Relaxed structures: Fm-3m Cu(100) on Fm-3m Ni(100)

1 cell of Cu(100) on 1 of Ni(100), with [01-1] along [011]; the film is strained by −2.8% and −2.8% in the plane and +3.4% along its normal. The learned potential PET-MAD placed the film on the substrate, for up to three pairs of terminations. DFT then relaxed up to 6 Å on each side of the interface, with the rest of the substrate held and the rest of the film rigid, and the same atoms of each slab alone.

The slab of Fm-3m Ni(100) alone (Ni7), relaxed in r2SCAN+rVV10:
7
Lattice="2.4529 0 0 0 2.4529 0 0 0 24" pbc="T T F"
Ni 0 0 6.796
Ni 1.226 1.226 8.531
Ni 0 0 10.265
Ni 1.226 1.226 12
Ni 0 0 13.733
Ni 1.226 1.226 15.485
Ni 0 0 17.155
